Relaxed structures from a DFT study of one H2 molecule in hydrogenated amorphous silicon nitride (SiN:H) with 20% H (modelled as Si44N62H26)

They can include metastable forms, forms that only their symmetry keeps from distorting, and reference structures, such as a clean host or a free molecule. Many lattices were held, and may come from another functional. Learned potentials proposed many of the starting structures, and made any amorphous part.

A cell of the film with one added H2 (28 H, 62 N and 44 Si atoms), relaxed in r2SCAN+rVV10:
134
Lattice="11.0568 -0.1076 -0.2274 -0.1073 10.9765 0.3192 -0.229 0.3193 11.3428" pbc="T T T"
Si 3.024 9.101 0.359
H 2.932 6.753 0.494
N 1.804 1.236 0.56
N 5.54 1.524 0.771
N 3.565 7.497 0.807
N 4.348 10.069 0.801
N 8.613 0.909 1.04
Si 4.714 3.006 0.982
N 6.071 4.116 1.022
N 8.858 4.02 1.065
H 1.266 4.479 1.237
Si 0.712 10.866 1.219
N 0.751 3.621 1.439
N 1.782 9.532 1.488
Si 6.958 0.975 1.592
Si 1.904 2.381 1.814
Si 10.327 3.941 1.946
H 10.114 8.836 1.852
N 3.394 3.214 2.046
N 10.963 0.169 2.148
Si 7.437 3.734 2.079
N 10.725 8.066 2.106
H 6.581 6.459 2.304
N 6.561 10.354 2.348
H 5.071 5.253 2.369
Si 9.537 1.067 2.523
Si 3.846 7.183 2.529
H 7.308 9.701 2.545
Si 4.905 10.005 2.472
N 7.053 2.152 2.848
N 10.642 5.387 2.781
Si 1.27 8.609 2.818
N 4.276 5.578 2.929
N 9.916 2.701 3.091
N 2.269 7.271 3.129
N 4.457 0.242 3.237
Si 10.131 6.959 3.205
N 4.877 8.422 3.224
N 1.952 1.519 3.322
Si 3.44 4.195 3.496
N 7.837 4.605 3.517
Si 7.228 6.191 3.601
N 8.542 7.317 3.677
Si 0.93 0.222 3.78
N 8.764 0.385 3.944
Si 3.485 1.401 4.054
H 2.247 7.047 4.12
Si 9.109 3.618 4.339
N 1.262 9.53 4.292
H 5.022 11.028 4.324
Si 7.385 1.435 4.431
N 1.948 4.531 4.374
N 4.233 2.998 4.521
Si 0.447 5.364 4.502
Si 5.629 8.254 4.838
N 6.126 6.607 4.931
N 0.227 7.047 4.887
H 1.899 3.768 5.057
N 10.291 4.478 5.26
Si 8.532 7.98 5.279
N 0.303 0.474 5.405
N 8.177 2.627 5.363
N 7.13 9.007 5.394
N 6.151 0.624 5.542
N 9.9 8.986 5.504
N 3.132 0.651 5.566
Si 0.506 8.608 5.628
Si 9.634 10.694 5.551
H 3.599 8.957 5.766
N 4.577 8.843 6.043
Si 4.708 3.714 6.06
H 3.797 4.86 6.13
N 8.41 6.52 6.259
Si 4.566 0.891 6.522
N 6.284 4.36 6.452
Si 6.729 6.061 6.497
Si 9.651 5.374 6.599
Si 7.023 10.28 6.556
Si 1.593 11.004 6.716
Si 7.577 3.288 6.82
H 0.902 3.487 6.906
N 8.621 10.866 6.92
N 1.431 9.189 7.095
N 4.449 2.461 7.246
H 1.542 3.298 7.246
N 8.761 4.273 7.558
H 0.798 5.656 7.609
N -0.106 6.108 7.721
Si 4.736 9.192 7.746
N 7.359 1.94 7.834
N 1.657 0.796 7.926
Si 8.801 0.949 7.924
H 10.059 1.735 7.889
H 3.914 5.517 7.854
N 6.216 6.79 8.027
N 6.414 9.714 8.051
N 4.027 10.717 8.062
H 9.342 3.754 8.212
H 0.762 1.079 8.317
N 3.701 8.027 8.524
H 9.221 8.33 8.612
Si 4.572 6.551 8.651
Si 2.009 8.558 8.739
Si 4.105 2.863 8.912
H 2.996 3.828 8.973
N 9.062 7.402 9.012
Si 10.525 6.495 9.081
Si 2.825 11.188 9.206
Si 6.8 2.249 9.42
Si 7.398 7.112 9.379
N 5.595 3.473 9.58
N 0.898 7.539 9.654
Si 6.98 10.198 9.664
N 3.621 1.439 9.846
N 8.544 11.116 9.776
N 6.23 0.608 9.991
N 2.336 9.767 10.042
N 8.195 2.868 10.209
N 10.162 5.17 10.164
N 7.39 5.613 10.279
N 4.664 6.018 10.272
N 6.883 8.575 10.3
H -0.097 4.691 10.64
Si 5.871 4.882 10.642
H 0.836 7.958 10.585
H 10.377 1.732 10.749
Si 8.644 4.511 10.7
Si 8.949 1.396 10.759
Si 4.801 0.749 10.927
H 2.046 1.713 11.011
H 4.439 6.734 10.977
H 3.754 3.627 11.09
H 6.994 8.442 11.307
H 10.605 10.612 11.294

A cell of the film with one added H2 (28 H, 62 N and 44 Si atoms), relaxed in r2SCAN+rVV10:
134
Lattice="11.0568 -0.1076 -0.2274 -0.1073 10.9765 0.3192 -0.229 0.3193 11.3428" pbc="T T T"
Si 3.023 9.104 0.355
H 2.925 6.758 0.493
N 1.804 1.233 0.559
N 5.537 1.526 0.772
N 3.563 7.498 0.804
N 4.347 10.072 0.798
N 8.608 0.909 1.044
Si 4.712 3.009 0.983
N 6.069 4.118 1.026
N 8.854 4.02 1.075
H 1.262 4.471 1.231
Si 0.71 10.864 1.215
N 0.745 3.614 1.44
N 1.78 9.528 1.483
Si 6.954 0.975 1.595
Si 1.902 2.377 1.813
H 10.11 8.825 1.855
N 3.391 3.214 2.046
Si 10.325 3.937 1.952
N 10.964 0.169 2.144
Si 7.435 3.733 2.086
N 10.726 8.058 2.11
H 6.584 6.452 2.31
N 6.56 10.352 2.346
H 5.072 5.251 2.378
Si 9.537 1.065 2.524
Si 3.845 7.182 2.528
H 7.309 9.7 2.538
Si 4.905 10.002 2.469
N 10.644 5.379 2.793
Si 1.27 8.606 2.814
N 7.05 2.15 2.853
N 4.272 5.577 2.933
N 9.917 2.696 3.096
N 2.267 7.266 3.127
N 4.458 0.24 3.233
Si 10.136 6.952 3.212
N 4.876 8.419 3.224
N 1.953 1.518 3.323
Si 3.44 4.191 3.499
N 7.841 4.6 3.526
Si 7.233 6.186 3.608
N 8.546 7.312 3.682
Si 0.93 0.219 3.776
N 8.764 0.38 3.945
Si 3.488 1.399 4.05
H 2.244 7.046 4.117
Si 9.116 3.612 4.349
N 1.263 9.527 4.288
H 5.023 11.025 4.32
Si 7.387 1.431 4.434
N 1.948 4.519 4.387
N 4.239 2.994 4.517
Si 0.448 5.355 4.516
Si 5.631 8.25 4.84
N 6.128 6.604 4.934
N 0.233 7.041 4.897
H 1.881 3.733 5.043
N 10.302 4.462 5.277
Si 8.536 7.973 5.284
N 0.304 0.471 5.4
N 8.18 2.621 5.368
N 7.133 9 5.398
N 6.155 0.618 5.54
N 9.903 8.982 5.506
N 3.139 0.647 5.561
Si 0.509 8.607 5.628
Si 9.635 10.691 5.552
H 3.602 8.958 5.767
N 4.579 8.84 6.046
Si 4.716 3.71 6.057
H 3.804 4.855 6.13
N 8.416 6.511 6.263
Si 4.573 0.888 6.518
N 6.29 4.358 6.454
Si 6.733 6.059 6.5
Si 9.658 5.362 6.61
Si 7.026 10.275 6.558
Si 1.597 11.007 6.709
Si 7.58 3.284 6.825
N 8.623 10.859 6.923
N 1.434 9.194 7.094
N 4.464 2.456 7.24
N 8.762 4.267 7.57
H 0.811 5.676 7.619
N -0.106 6.096 7.741
Si 4.736 9.194 7.749
N 7.361 1.936 7.837
H 3.912 5.531 7.841
N 1.662 0.818 7.909
Si 8.803 0.945 7.925
H 10.058 1.727 7.877
N 6.215 6.792 8.028
N 6.414 9.714 8.055
N 4.029 10.72 8.062
H 9.344 3.742 8.218
H 0.764 1.084 8.304
N 3.7 8.033 8.531
Si 4.569 6.555 8.649
H 9.203 8.332 8.577
Si 2.008 8.568 8.739
Si 2.931 0.225 8.878
Si 4.115 2.868 8.902
H 3.028 3.852 8.941
N 9.053 7.414 9.001
H 0.847 3.284 9.091
Si 10.517 6.512 9.091
Si 6.807 2.253 9.424
Si 7.393 7.118 9.382
N 5.601 3.475 9.581
H 0.651 2.989 9.748
N 0.891 7.558 9.655
Si 6.979 10.201 9.668
N 3.621 1.449 9.843
N 8.545 11.118 9.781
N 6.231 0.612 9.994
N 2.333 9.782 10.038
N 8.203 2.875 10.212
N 10.149 5.216 10.199
N 7.385 5.621 10.287
N 4.658 6.017 10.27
N 6.876 8.578 10.305
Si 5.868 4.885 10.644
H 0.824 7.985 10.582
Si 8.64 4.524 10.711
H -0.106 4.741 10.669
Si 8.946 1.398 10.765
H 10.375 1.723 10.772
Si 4.8 0.754 10.925
H 2.096 1.681 11.031
H 4.429 6.732 10.974
H 3.754 3.631 11.089
H 6.979 8.443 11.312
H 10.605 10.607 11.29

A cell of the film with one added H2 (28 H, 62 N and 44 Si atoms), relaxed in r2SCAN+rVV10:
134
Lattice="11.0568 -0.1076 -0.2274 -0.1073 10.9765 0.3192 -0.229 0.3193 11.3428" pbc="T T T"
Si 3.024 9.105 0.356
H 2.919 6.761 0.508
N 1.812 1.231 0.557
N 5.542 1.524 0.772
N 3.564 7.5 0.805
N 4.349 10.072 0.799
N 8.615 0.911 1.042
Si 4.718 3.006 0.988
N 6.071 4.117 1.027
N 8.854 4.024 1.074
H 1.227 4.422 1.138
Si 0.712 10.866 1.214
N 0.729 3.59 1.454
N 1.779 9.528 1.482
Si 6.96 0.974 1.593
Si 1.9 2.372 1.815
H 10.111 8.831 1.861
N 3.388 3.217 2.039
Si 10.322 3.936 1.958
N 10.967 0.171 2.145
Si 7.437 3.734 2.087
N 10.725 8.061 2.109
H 6.585 6.453 2.309
N 6.564 10.352 2.343
H 5.073 5.253 2.38
Si 9.539 1.066 2.525
Si 3.846 7.184 2.529
H 7.312 9.7 2.544
Si 4.909 10.003 2.469
N 10.641 5.381 2.793
Si 1.27 8.607 2.814
N 7.052 2.15 2.851
N 4.273 5.579 2.932
N 9.912 2.697 3.1
N 2.269 7.269 3.128
N 4.461 0.241 3.235
Si 10.135 6.954 3.212
N 4.879 8.421 3.225
N 1.957 1.515 3.323
Si 3.436 4.194 3.494
N 7.84 4.601 3.527
Si 7.233 6.188 3.607
N 8.546 7.315 3.682
Si 0.932 0.219 3.777
N 8.765 0.38 3.944
Si 3.491 1.399 4.052
H 2.245 7.046 4.118
N 1.263 9.528 4.288
H 5.026 11.026 4.321
Si 7.387 1.431 4.433
Si 9.113 3.613 4.351
N 1.947 4.522 4.386
N 4.237 2.998 4.514
Si 0.447 5.358 4.514
Si 5.632 8.252 4.841
N 6.129 6.606 4.934
N 0.232 7.043 4.897
H 1.884 3.739 5.046
N 10.301 4.464 5.275
Si 8.536 7.976 5.284
N 0.304 0.475 5.4
N 8.178 2.621 5.369
N 7.134 9.002 5.399
N 6.155 0.619 5.541
N 9.903 8.985 5.506
N 3.139 0.65 5.562
Si 0.509 8.611 5.627
Si 9.636 10.693 5.552
H 3.602 8.96 5.766
N 4.579 8.841 6.046
Si 4.714 3.712 6.054
H 3.801 4.856 6.135
N 8.416 6.514 6.263
Si 4.573 0.888 6.518
N 6.287 4.359 6.452
Si 6.733 6.06 6.499
Si 9.656 5.363 6.607
Si 7.027 10.277 6.559
Si 1.595 11.017 6.713
Si 7.577 3.285 6.824
N 8.624 10.864 6.923
N 1.433 9.203 7.093
N 4.465 2.457 7.239
N 8.757 4.27 7.566
H 0.805 5.651 7.623
N -0.103 6.094 7.736
Si 4.734 9.194 7.749
N 7.361 1.938 7.838
N 1.662 0.829 7.915
Si 8.803 0.947 7.926
H 10.06 1.735 7.89
H 3.905 5.525 7.858
N 6.214 6.791 8.027
N 6.413 9.715 8.055
N 4.027 10.72 8.062
H 9.334 3.748 8.219
H 0.764 1.088 8.314
N 3.695 8.031 8.529
H 9.21 8.341 8.621
Si 4.571 6.556 8.652
Si 2.004 8.576 8.735
Si 2.932 0.226 8.88
Si 4.112 2.865 8.899
H 2.999 3.823 8.938
N 9.051 7.409 9.009
Si 10.512 6.507 9.083
Si 6.803 2.252 9.423
Si 7.39 7.113 9.383
N 5.598 3.476 9.578
N 0.866 7.585 9.647
Si 6.98 10.2 9.667
N 3.625 1.447 9.844
N 8.546 11.116 9.779
N 6.232 0.611 9.993
N 2.333 9.784 10.039
N 8.199 2.871 10.213
N 10.158 5.182 10.172
N 7.392 5.615 10.284
N 4.682 6.029 10.273
N 6.878 8.577 10.304
H -0.106 4.678 10.597
Si 5.875 4.883 10.645
H 1.836 5.572 10.622
H 0.787 8.027 10.567
Si 8.643 4.514 10.709
Si 8.952 1.397 10.761
H 10.381 1.73 10.75
Si 4.802 0.752 10.926
H 2.263 5.007 10.865
H 2.077 1.695 11.017
H 4.43 6.731 10.982
H 3.77 3.621 11.086
H 6.978 8.443 11.312
H 10.604 10.61 11.291

A cell of the film with one added H2 (28 H, 62 N and 44 Si atoms), relaxed in r2SCAN+rVV10:
134
Lattice="11.0568 -0.1076 -0.2274 -0.1073 10.9765 0.3192 -0.229 0.3193 11.3428" pbc="T T T"
Si 3.019 9.105 0.357
H 2.931 6.755 0.49
N 1.801 1.237 0.56
N 5.538 1.525 0.772
N 3.562 7.499 0.805
N 4.344 10.071 0.8
N 8.61 0.907 1.041
Si 4.713 3.008 0.984
N 6.07 4.117 1.026
N 8.856 4.017 1.067
H 1.266 4.481 1.248
Si 0.706 10.868 1.216
N 0.751 3.621 1.442
N 1.774 9.531 1.482
Si 6.955 0.974 1.592
Si 1.903 2.38 1.814
H 10.104 8.827 1.836
Si 10.324 3.937 1.947
N 3.393 3.213 2.048
N 10.962 0.167 2.147
Si 7.436 3.732 2.082
N 10.716 8.062 2.101
H 6.571 6.452 2.312
N 6.559 10.351 2.345
H 5.069 5.255 2.388
Si 9.535 1.065 2.523
Si 3.837 7.183 2.53
H 7.307 9.699 2.542
Si 4.903 10.002 2.47
N 7.051 2.15 2.849
N 10.635 5.383 2.783
Si 1.261 8.606 2.81
N 4.266 5.579 2.939
N 9.915 2.698 3.091
N 2.256 7.265 3.119
N 4.458 0.241 3.236
Si 10.124 6.956 3.204
N 4.87 8.421 3.228
N 1.953 1.515 3.321
Si 3.438 4.189 3.502
N 7.837 4.603 3.521
Si 7.223 6.188 3.607
N 8.534 7.317 3.676
Si 0.93 0.218 3.777
N 8.762 0.382 3.943
Si 3.487 1.397 4.053
H 2.24 7.061 4.114
Si 9.112 3.614 4.343
N 1.261 9.525 4.287
H 5.029 11.032 4.319
Si 7.386 1.433 4.432
N 1.94 4.517 4.381
N 4.237 2.992 4.521
Si 0.44 5.361 4.503
Si 5.63 8.257 4.841
N 6.12 6.608 4.938
N 0.212 7.046 4.883
H 1.863 3.729 5.033
N 10.299 4.465 5.267
Si 8.534 7.975 5.28
N 0.302 0.474 5.401
N 8.179 2.624 5.365
N 7.135 9.003 5.397
N 6.154 0.623 5.54
N 9.899 8.986 5.504
N 3.134 0.646 5.564
Si 0.503 8.607 5.625
Si 9.633 10.694 5.551
H 3.627 9.056 5.74
H 2.688 6.377 5.988
N 4.589 8.878 6.042
Si 4.718 3.701 6.063
H 3.799 4.829 6.153
N 8.414 6.514 6.258
H 2.81 7.055 6.277
Si 4.57 0.885 6.52
N 6.289 4.358 6.452
Si 6.732 6.06 6.5
Si 9.656 5.365 6.601
Si 7.023 10.278 6.557
Si 1.589 11.012 6.716
Si 7.581 3.286 6.822
N 8.622 10.865 6.922
N 1.424 9.2 7.099
N 4.464 2.45 7.246
N 8.762 4.271 7.563
H 0.812 5.675 7.597
N -0.103 6.099 7.725
N 7.359 1.939 7.836
Si 4.738 9.199 7.751
N 1.658 0.827 7.918
Si 8.801 0.948 7.926
H 10.058 1.735 7.89
H 3.939 5.506 7.868
N 6.221 6.795 8.03
N 6.414 9.718 8.056
N 4.022 10.719 8.065
H 9.345 3.749 8.212
H 0.759 1.087 8.315
N 3.704 8.029 8.524
H 9.225 8.325 8.607
Si 4.579 6.553 8.658
Si 2.008 8.564 8.74
Si 2.926 0.223 8.883
Si 4.101 2.864 8.905
H 2.984 3.823 8.947
N 9.066 7.4 9.012
Si 10.529 6.491 9.083
Si 6.795 2.252 9.42
Si 7.402 7.113 9.382
N 5.589 3.476 9.579
N 0.902 7.539 9.653
Si 6.981 10.2 9.668
N 3.618 1.445 9.847
N 8.544 11.118 9.779
N 6.227 0.61 9.992
N 2.33 9.776 10.038
N 8.19 2.87 10.211
N 10.163 5.17 10.169
N 7.391 5.614 10.282
N 4.668 6.024 10.28
N 6.887 8.576 10.303
H -0.097 4.691 10.649
Si 5.871 4.883 10.645
H 0.837 7.958 10.585
Si 8.643 4.511 10.702
Si 8.945 1.398 10.76
H 10.373 1.737 10.753
Si 4.797 0.752 10.927
H 2.036 1.719 11.008
H 4.447 6.741 10.986
H 3.752 3.631 11.092
H 6.998 8.443 11.31
H 10.6 10.616 11.291

A cell of the film with one added H2 (28 H, 62 N and 44 Si atoms), relaxed in r2SCAN+rVV10:
134
Lattice="11.0568 -0.1076 -0.2274 -0.1073 10.9765 0.3192 -0.229 0.3193 11.3428" pbc="T T T"
Si 3.029 9.14 0.369
H 2.946 6.788 0.501
N 1.806 1.274 0.575
N 5.545 1.561 0.787
N 3.572 7.536 0.819
N 4.351 10.108 0.816
Si 4.722 3.045 0.999
N 6.081 4.152 1.042
N 8.619 0.945 1.059
N 8.869 4.053 1.086
Si 0.715 10.904 1.235
H 1.279 4.522 1.27
N 0.763 3.661 1.459
N 1.784 9.567 1.496
Si 6.963 1.011 1.608
Si 1.912 2.417 1.829
H 10.118 8.866 1.874
Si 10.337 3.975 1.967
N 3.403 3.249 2.065
Si 7.447 3.769 2.099
N 10.733 8.096 2.122
N 10.971 0.203 2.165
H 6.595 6.492 2.323
H 5.082 5.29 2.395
N 6.569 10.388 2.359
Si 9.545 1.101 2.54
Si 3.854 7.22 2.542
H 7.318 9.734 2.547
Si 4.914 10.038 2.483
N 10.654 5.418 2.806
Si 1.277 8.644 2.828
N 7.061 2.187 2.866
N 4.281 5.615 2.948
N 9.928 2.733 3.11
N 2.276 7.305 3.14
N 4.469 0.278 3.247
Si 10.145 6.99 3.226
N 4.886 8.456 3.239
N 1.963 1.552 3.335
Si 3.45 4.229 3.516
N 7.852 4.639 3.537
Si 7.244 6.226 3.621
N 8.557 7.353 3.697
Si 0.94 0.256 3.794
H 5.138 0.085 4.017
N 8.774 0.418 3.961
Si 3.5 1.438 4.062
H 2.252 7.085 4.131
N 1.271 9.564 4.303
Si 7.395 1.468 4.449
Si 9.124 3.649 4.361
N 1.957 4.558 4.401
N 4.248 3.033 4.534
Si 0.457 5.394 4.53
N 6.141 6.643 4.948
N 0.241 7.079 4.91
Si 5.643 8.288 4.853
H 1.891 3.773 5.059
N 10.309 4.499 5.287
Si 8.547 8.013 5.3
N 0.317 0.507 5.42
N 8.186 2.661 5.381
N 7.144 9.04 5.413
N 9.915 9.022 5.533
N 3.151 0.684 5.571
N 6.16 0.658 5.554
Si 0.522 8.644 5.643
Si 9.645 10.731 5.571
H 3.612 8.991 5.78
Si 4.721 3.75 6.074
H 3.808 4.894 6.146
N 4.591 8.878 6.057
N 8.428 6.551 6.276
Si 4.579 0.928 6.532
N 6.295 4.398 6.465
Si 6.746 6.097 6.514
Si 9.667 5.398 6.621
Si 7.033 10.317 6.571
Si 1.615 11.047 6.725
Si 7.584 3.325 6.837
N 8.625 10.912 6.934
N 1.461 9.224 7.105
N 4.465 2.496 7.258
N 8.766 4.306 7.58
H 0.821 5.679 7.618
N -0.086 6.121 7.743
Si 4.748 9.232 7.759
N 1.682 0.868 7.921
Si 8.799 0.991 7.941
H 10.061 1.77 7.913
N 7.359 1.979 7.851
H 3.938 5.555 7.866
N 6.237 6.825 8.045
N 6.423 9.753 8.067
N 4.035 10.755 8.073
H 9.345 3.784 8.232
H 0.784 1.141 8.309
N 3.724 8.063 8.541
H 10.755 9.77 8.474
H 9.239 8.325 8.593
Si 4.593 6.587 8.667
Si 2.034 8.583 8.755
Si 2.939 0.255 8.894
Si 4.104 2.902 8.919
H 2.99 3.864 8.964
N 9.084 7.414 9.027
Si 10.551 6.511 9.103
H 10.42 9.966 9.114
Si 6.797 2.286 9.437
Si 7.418 7.141 9.396
N 8.638 0.193 9.482
N 5.593 3.512 9.594
N 0.94 7.539 9.669
Si 6.98 10.236 9.682
N 3.621 1.481 9.86
N 6.223 0.644 10.004
N 2.345 9.806 10.048
N 8.189 2.908 10.23
N 10.176 5.193 10.188
N 7.4 5.647 10.302
N 4.676 6.057 10.289
N 6.905 8.61 10.314
H 0.877 7.96 10.599
Si 8.651 4.545 10.721
H -0.087 4.715 10.681
Si 5.88 4.917 10.66
Si 8.947 1.44 10.778
H 10.376 1.774 10.762
Si 4.799 0.79 10.943
H 2.037 1.757 11.021
H 4.455 6.777 10.991
H 3.761 3.67 11.109
H 7.021 8.478 11.321
H 10.601 10.655 11.316

A cell of the film with one added H2 (28 H, 62 N and 44 Si atoms), relaxed in r2SCAN+rVV10:
134
Lattice="11.0568 -0.1076 -0.2274 -0.1073 10.9765 0.3192 -0.229 0.3193 11.3428" pbc="T T T"
Si 3.016 9.077 0.358
H 2.919 6.73 0.496
N 1.802 1.201 0.569
N 5.53 1.498 0.775
N 3.556 7.471 0.807
N 4.34 10.045 0.801
N 8.603 0.882 1.047
Si 4.705 2.981 0.986
N 6.062 4.09 1.029
N 8.847 3.993 1.076
H 1.255 4.443 1.234
Si 0.704 10.834 1.221
N 0.739 3.586 1.441
N 1.773 9.499 1.488
Si 6.947 0.947 1.597
Si 1.895 2.349 1.818
H 10.105 8.798 1.86
N 3.384 3.186 2.049
Si 10.318 3.909 1.954
N 10.956 0.138 2.15
Si 7.428 3.705 2.088
N 10.719 8.03 2.112
H 6.577 6.425 2.313
N 6.554 10.324 2.347
H 5.065 5.223 2.381
Si 9.53 1.036 2.528
Si 3.838 7.154 2.531
H 7.303 9.672 2.542
Si 4.899 9.974 2.471
N 10.638 5.351 2.795
Si 1.263 8.576 2.819
N 7.044 2.122 2.855
N 4.266 5.549 2.936
N 9.91 2.668 3.098
N 2.261 7.238 3.131
N 4.452 0.212 3.236
Si 10.129 6.924 3.215
N 4.87 8.392 3.227
N 1.946 1.489 3.326
Si 3.433 4.164 3.502
N 7.833 4.572 3.528
Si 7.225 6.159 3.61
N 8.54 7.283 3.685
Si 0.924 0.19 3.78
N 8.757 0.352 3.948
Si 3.482 1.371 4.053
H 2.239 7.016 4.122
N 1.257 9.499 4.293
H 5.017 10.997 4.323
Si 7.38 1.403 4.437
Si 9.108 3.584 4.35
N 1.941 4.491 4.39
N 4.234 2.967 4.519
Si 0.442 5.328 4.518
Si 5.624 8.223 4.843
N 6.121 6.577 4.937
N 0.226 7.013 4.899
H 1.875 3.705 5.045
N 10.293 4.437 5.277
Si 8.529 7.945 5.287
N 0.297 0.444 5.404
N 8.172 2.594 5.371
N 7.126 8.973 5.401
N 6.148 0.59 5.543
N 9.896 8.955 5.509
N 3.133 0.618 5.563
Si 0.502 8.579 5.631
Si 9.629 10.663 5.555
H 3.595 8.931 5.77
N 4.572 8.813 6.049
Si 4.711 3.683 6.059
H 3.798 4.827 6.133
N 8.409 6.484 6.266
Si 4.566 0.86 6.52
N 6.283 4.331 6.457
Si 6.726 6.032 6.503
Si 9.65 5.335 6.612
Si 7.019 10.247 6.561
Si 1.59 10.98 6.712
Si 7.574 3.257 6.828
N 8.617 10.832 6.926
N 1.426 9.166 7.098
N 4.459 2.428 7.242
N 8.756 4.24 7.573
H 0.801 5.642 7.624
N -0.114 6.07 7.742
N 7.354 1.909 7.84
H 3.905 5.504 7.844
Si 4.729 9.167 7.753
N 1.656 0.792 7.911
Si 8.796 0.918 7.928
H 10.051 1.702 7.882
N 6.207 6.765 8.031
N 6.407 9.687 8.058
N 4.021 10.692 8.065
H 9.341 3.712 8.215
H 0.758 1.063 8.302
N 3.692 8.005 8.534
H 9.195 8.303 8.576
Si 4.562 6.527 8.652
Si 2 8.54 8.743
Si 4.11 2.839 8.903
H 3.023 3.825 8.94
N 9.045 7.387 9.003
Si 10.509 6.485 9.093
H 0.975 3.252 9.199
Si 2.816 11.174 9.201
Si 6.8 2.225 9.426
Si 7.385 7.09 9.384
N 5.594 3.448 9.582
H 0.551 2.939 9.729
N 0.883 7.53 9.659
Si 6.972 10.174 9.671
N 3.614 1.423 9.844
N 8.538 11.091 9.784
N 6.224 0.585 9.997
N 2.325 9.755 10.041
N 8.196 2.847 10.214
N 10.143 5.188 10.201
N 7.377 5.593 10.289
N 4.651 5.989 10.272
N 6.868 8.551 10.308
Si 5.861 4.857 10.646
H 0.816 7.957 10.586
Si 8.633 4.496 10.713
H -0.112 4.715 10.675
Si 8.939 1.37 10.767
H 10.368 1.699 10.774
Si 4.792 0.728 10.928
H 2.049 1.676 11.022
H 4.422 6.704 10.977
H 3.747 3.604 11.092
H 6.971 8.416 11.315
H 10.598 10.582 11.294

A cell of the film with one added H2 (28 H, 62 N and 44 Si atoms), relaxed in r2SCAN+rVV10:
134
Lattice="10.9457 0.0126 0.1342 0.0137 10.8447 -0.291 0.1327 -0.2902 11.6509" pbc="T T T"
N 7.634 4.165 -0.003
Si 2.06 7.415 -0.016
N 9.906 9.206 0.035
Si 4.76 0.762 0.104
N 3.557 6.459 0.22
N 4.486 4.024 0.28
N 9.448 6.446 0.356
N 6.513 6.566 0.412
N 0.958 3.122 0.488
H 1.938 2.797 0.551
Si 6.125 3.348 0.569
Si 7.947 5.662 0.818
H 7.998 0.006 0.991
Si 0.083 1.716 1.043
Si 10.167 7.872 1.124
N 5.042 8.716 1.22
N 1.184 0.363 1.295
N 0.971 7.538 1.314
Si 3.814 5.25 1.426
H 1.747 4.261 1.635
N 4.653 0.596 1.815
Si 5.867 7.337 1.823
H 3.204 2.653 1.994
N 2.407 4.794 2.237
Si 4.434 9.923 2.316
H 9.086 2.146 2.427
N 5.842 3.216 2.353
H 9.424 7.998 2.371
H 7.491 8.794 2.409
N 7.742 5.299 2.51
N 5.035 5.915 2.526
Si 4.42 2.149 2.602
N 10.087 2.067 2.62
N 2.799 9.501 2.635
Si 1.507 10.645 2.582
Si 1.615 8.172 2.812
N 6.951 8.103 2.941
H 8.58 5.003 3.008
N 0.422 9.389 3.093
Si 6.206 4.756 3.155
H 0.177 5.039 3.544
Si 1.658 5.141 3.716
N 1.27 1.181 3.859
N 1.991 6.886 3.941
N 5.213 10.117 3.867
Si 10.488 1.465 4.199
N 3.983 1.836 4.245
H 9.432 7.482 4.281
Si 6.253 8.83 4.337
N 9.328 0.143 4.469
Si 10.376 9.613 4.547
H 4.729 7.093 4.59
Si 2.353 2.121 4.887
N 2.048 3.881 4.921
N 6.243 4.682 4.907
H 2.146 7.245 4.883
Si 5.165 0.817 4.986
N 6.724 1.551 5
N 9.678 8.142 5.017
N 5.526 7.464 5.12
N 7.341 9.537 5.438
Si 7.933 0.333 5.519
H 8.863 4.306 5.49
Si 6.768 3.192 5.706
N 10.674 2.028 5.848
H 1.469 4.03 5.755
N 0.299 10.06 5.815
N 8.425 3.474 5.865
Si 6.341 6.185 5.933
H 3.068 9.644 5.949
Si 8.427 8.343 6.171
H 0.527 7.332 6.432
N 2.131 1.314 6.492
N 7.905 6.743 6.546
H 0.343 9.329 6.518
N 4.736 0.792 6.622
Si 0.493 0.791 6.713
Si 9.355 2.433 6.825
H 1.07 7.407 6.943
H 5.309 8.883 6.853
Si 3.237 0.077 6.96
H 9.939 5.242 7.029
N 8.436 0.931 7.068
N 6.081 3.186 7.335
H 3.006 6.332 7.282
N 5.595 5.924 7.447
N 8.937 9.065 7.622
Si 8.88 5.909 7.825
Si 5.255 1.813 7.939
N 5.207 8.726 7.851
H 9.872 3.07 8.026
H 1.037 5.26 8.075
Si 9.008 -0.136 8.349
Si 6.252 4.631 8.342
N 3.133 6.629 8.254
N 10.601 0.541 8.407
Si 4.789 7.162 8.391
H 8.577 8.564 8.437
H 7.773 2.405 8.513
N 3.345 -0.136 8.666
N 6.081 0.592 8.819
N 7.92 4.857 8.806
H 10.309 7.533 8.815
Si 5.013 10.129 8.8
N 4.1 2.424 9.121
Si 1.976 5.709 9.125
N 9.71 6.759 9.091
H 1.531 9.581 9.214
N 8.012 2.328 9.495
Si 2.946 1.261 9.606
N 1.362 1.934 9.607
N 8.366 10.561 9.74
N 5.343 4.728 9.774
Si 0.233 0.687 9.852
N 1.073 10.085 9.972
Si 7.158 0.982 10.082
Si 8.586 3.782 10.086
N 2.407 4.319 10.08
N 5.139 7.366 10.055
Si 4.04 3.741 10.219
N 10.353 4.186 10.253
N 1.1 6.576 10.367
Si 0.978 3.373 10.473
Si 10.404 5.951 10.477
N 5.274 9.933 10.511
Si 5.311 5.976 10.971
H 10.846 8.974 11.04
N 3.274 0.756 11.22
Si 4.633 8.534 11.209
N 2.906 8.695 11.307
Si 2.173 10.262 11.294
Si 9.161 10.358 11.294
N 10.221 0.924 11.453
N 6.237 1.518 11.459
